Relaxed point defects in Gd3Y2SbPt2 (I-42m)

Each is one defect in a periodic cell, named by the atoms that it adds and removes. Nearby atoms may have rearranged, and its site needn't be the most stable one. Unless it was free, the lattice is the bulk crystal's, which may come from another functional.

One interstitial H atom (Gd6HPt4Sb2Y4, net moment 45.3 μB), relaxed in r2SCAN with the lattice free:
17
Lattice="-7.7716 0 0 0 -7.7716 0 11.6573 11.6573 6.9374" pbc="T T T"
Y -1.205 -1.214 1.528
Y 1.226 1.216 1.528
Gd -2.663 -5.097 1.582
Gd -5.088 -2.672 1.582
Pt 1.088 -1.076 3.441
Pt -1.067 1.078 3.441
Gd 3.896 0.001 3.461
Pt 2.819 2.809 3.481
Gd 0.011 3.887 3.461
Pt 4.974 4.964 3.481
Gd 1.223 1.214 5.341
Gd 6.57 6.56 5.341
Y 5.112 2.672 5.395
Y 2.681 5.102 5.395
H 3.896 3.887 6.93
Sb 7.782 3.887 6.93
Sb 3.896 7.773 6.93
